Relaxed structures: Sc2NS

One point defect at a time was put into Sc2NS: N vacancy; N-on-S antisite. The perfect cell has 32 atoms. Its lattice was held, and the atoms relaxed.

A neutral N vacancy in Sc2NS (P63/mmc), 32-atom cell, relaxed in r2SCAN:
{"group": "P-3m1", "cell": {"a": 6.723, "c": 11.734}, "sites": [["N", "1b", 0, 0, 0.5], ["N", "3e", 0, 0.5, 0], ["N", "3f", 0, 0.5, 0.5], ["S", "2d", "1/3", "2/3", 0.7493], ["S", "6i", 0.1659, 0.3317, 0.2499], ["Sc", "2d", "1/3", "2/3", 0.0996], ["Sc", "2d", "1/3", "2/3", 0.3987], ["Sc", "6i", 0.1658, 0.3317, 0.6008], ["Sc", "6i", 0.1737, 0.3474, 0.896]]}

A neutral N vacancy in Sc2NS (P63/mmc), 32-atom cell, relaxed in PBEsol:
{"group": "P-3m1", "cell": {"a": 6.649, "c": 11.659}, "sites": [["N", "1b", 0, 0, 0.5], ["N", "3e", 0, 0.5, 0], ["N", "3f", 0, 0.5, 0.5], ["S", "2d", "1/3", "2/3", 0.7496], ["S", "6i", 0.1658, 0.3315, 0.2497], ["Sc", "2d", "1/3", "2/3", 0.1001], ["Sc", "2d", "1/3", "2/3", 0.3985], ["Sc", "6i", 0.1659, 0.3318, 0.6009], ["Sc", "6i", 0.1735, 0.3471, 0.8959]]}

A neutral N-on-S antisite in Sc2NS (P63/mmc), 32-atom cell, relaxed in r2SCAN:
{"group": "P-6m2", "cell": {"a": 6.723, "c": 11.734}, "sites": [["N", "1a", 0, 0, 0], ["N", "2h", "1/3", "2/3", 0.2474], ["N", "6n", 0.3331, 0.1665, 0.2465], ["S", "1f", "2/3", "1/3", 0.5], ["S", "3j", 0.501, 0.0021, 0], ["S", "3k", 0.1675, 0.3351, 0.5], ["Sc", "2g", 0, 0, 0.3503], ["Sc", "2i", "2/3", "1/3", 0.1477], ["Sc", "6n", 0.0051, 0.5025, 0.3467], ["Sc", "6n", 0.1546, 0.3092, 0.1377]]}

A neutral N-on-S antisite in Sc2NS (P63/mmc), 32-atom cell, relaxed in PBEsol:
{"group": "P-6m2", "cell": {"a": 6.649, "c": 11.659}, "sites": [["N", "1a", 0, 0, 0], ["N", "2h", "1/3", "2/3", 0.2462], ["N", "6n", 0.3324, 0.1662, 0.2466], ["S", "1f", "2/3", "1/3", 0.5], ["S", "3j", 0.5012, 0.0025, 0], ["S", "3k", 0.1677, 0.3353, 0.5], ["Sc", "2g", 0, 0, 0.3506], ["Sc", "2i", "2/3", "1/3", 0.1477], ["Sc", "6n", 0.0046, 0.5023, 0.3469], ["Sc", "6n", 0.1555, 0.311, 0.1379]]}
